Relaxed structures from a DFT study of Al at the Σ19 (116)[1-10] symmetric tilt grain boundary in bcc Mo

They can include metastable forms and reference structures, such as a clean host or a free molecule. Learned potentials proposed many of the starting structures, and made any amorphous part.

A bicrystal and its third vector (Mo108), relaxed in r2SCAN:
108
Lattice="4.4559 6.867 0 -4.4559 6.867 0 0 0 28.1963" pbc="T T T"
Mo 1.114 2.804 0.49
Mo -1.114 4.981 0.508
Mo 1.114 9.671 0.49
Mo -1.114 11.848 0.508
Mo -3.342 7.11 1.024
Mo 1.114 7.11 1.024
Mo -1.114 2.445 1.871
Mo -1.114 9.312 1.871
Mo 1.114 4.697 2.2
Mo 1.114 11.564 2.2
Mo -1.114 6.802 2.639
Mo 3.342 6.802 2.639
Mo 1.114 2.079 3.319
Mo 1.114 8.946 3.319
Mo -1.114 4.293 3.733
Mo -1.114 11.16 3.733
Mo -3.342 6.448 4.224
Mo 1.114 6.448 4.224
Mo -1.114 1.737 4.807
Mo -1.114 8.604 4.807
Mo 1.114 3.922 5.279
Mo 1.114 10.789 5.279
Mo -1.114 6.096 5.765
Mo 3.342 6.096 5.765
Mo -3.342 8.25 6.316
Mo 1.114 8.25 6.316
Mo -1.114 3.555 6.814
Mo -1.114 10.422 6.814
Mo -3.342 5.729 7.305
Mo 1.114 5.729 7.305
Mo -1.114 7.881 7.86
Mo 3.342 7.881 7.86
Mo 1.114 3.192 8.35
Mo 1.114 10.059 8.35
Mo -1.114 5.366 8.842
Mo 3.342 5.366 8.842
Mo -3.342 7.533 9.378
Mo 1.114 7.533 9.378
Mo -1.114 2.829 9.899
Mo -1.114 9.696 9.899
Mo 1.114 5.034 10.328
Mo 1.114 11.901 10.328
Mo -1.114 7.173 10.951
Mo 3.342 7.173 10.951
Mo 1.114 2.44 11.426
Mo 1.114 9.306 11.426
Mo -1.114 4.679 11.829
Mo -1.114 11.546 11.829
Mo -3.342 6.842 12.5
Mo 1.114 6.842 12.5
Mo -1.114 2.024 13.033
Mo -1.114 8.891 13.033
Mo 1.114 4.325 13.208
Mo 1.114 11.192 13.208
Mo 1.114 1.886 14.606
Mo -1.114 4.063 14.588
Mo 1.114 8.753 14.606
Mo -1.114 10.93 14.588
Mo -1.114 6.624 15.122
Mo 3.342 6.624 15.122
Mo 1.114 4.422 15.969
Mo 1.114 11.289 15.969
Mo -1.114 2.17 16.298
Mo -1.114 9.037 16.298
Mo -3.342 6.932 16.737
Mo 1.114 6.932 16.737
Mo -1.114 4.788 17.417
Mo -1.114 11.655 17.417
Mo 1.114 2.574 17.832
Mo 1.114 9.441 17.832
Mo -1.114 7.286 18.322
Mo 3.342 7.286 18.322
Mo 1.114 5.13 18.905
Mo 1.114 11.997 18.905
Mo -1.114 2.945 19.378
Mo -1.114 9.812 19.378
Mo -3.342 7.638 19.863
Mo 1.114 7.638 19.863
Mo -1.114 5.484 20.414
Mo 3.342 5.484 20.414
Mo 1.114 3.312 20.912
Mo 1.114 10.178 20.912
Mo -1.114 8.004 21.403
Mo 3.342 8.004 21.403
Mo -3.342 5.853 21.958
Mo 1.114 5.853 21.958
Mo -1.114 3.675 22.448
Mo -1.114 10.542 22.448
Mo -3.342 8.368 22.94
Mo 1.114 8.368 22.94
Mo -1.114 6.201 23.476
Mo 3.342 6.201 23.476
Mo 1.114 4.038 23.997
Mo 1.114 10.905 23.997
Mo -1.114 1.833 24.427
Mo -1.114 8.7 24.427
Mo -3.342 6.561 25.049
Mo 1.114 6.561 25.049
Mo -1.114 4.427 25.524
Mo -1.114 11.294 25.524
Mo 1.114 2.188 25.927
Mo 1.114 9.055 25.927
Mo -1.114 6.892 26.598
Mo 3.342 6.892 26.598
Mo 1.114 4.843 27.131
Mo 1.114 11.71 27.131
Mo -1.114 2.542 27.306
Mo -1.114 9.409 27.306

A bicrystal and its third vector (Mo54), relaxed in r2SCAN:
{"group": "Pmn2_1", "cell": {"a": 4.456, "b": 6.867, "c": 28.21}, "sites": [["Mo", "2a", 0, 0.0135, 0.5938], ["Mo", "2a", 0, 0.0316, 0.0371], ["Mo", "2a", 0, 0.0921, 0.3326], ["Mo", "2a", 0, 0.117, 0.7044], ["Mo", "2a", 0, 0.1967, 0.224], ["Mo", "2a", 0, 0.2232, 0.8134], ["Mo", "2a", 0, 0.2765, 0.5181], ["Mo", "2a", 0, 0.2983, 0.1177], ["Mo", "2a", 0, 0.3234, 0.9192], ["Mo", "2a", 0, 0.3499, 0.4051], ["Mo", "2a", 0, 0.3793, 0.6324], ["Mo", "2a", 0, 0.4047, 0.0172], ["Mo", "2a", 0, 0.4601, 0.2961], ["Mo", "2a", 0, 0.4866, 0.7416], ["Mo", "2a", 0, 0.5666, 0.1872], ["Mo", "2a", 0, 0.593, 0.851], ["Mo", "2a", 0, 0.6238, 0.468], ["Mo", "2a", 0, 0.6483, 0.566], ["Mo", "2a", 0, 0.6796, 0.0781], ["Mo", "2a", 0, 0.7081, 0.9626], ["Mo", "2a", 0, 0.7283, 0.3661], ["Mo", "2a", 0, 0.7513, 0.6704], ["Mo", "2a", 0, 0.8301, 0.2591], ["Mo", "2a", 0, 0.8568, 0.7788], ["Mo", "2a", 0, 0.9347, 0.15], ["Mo", "2a", 0, 0.9602, 0.8885], ["Mo", "2a", 0, 0.9916, 0.4435]]}
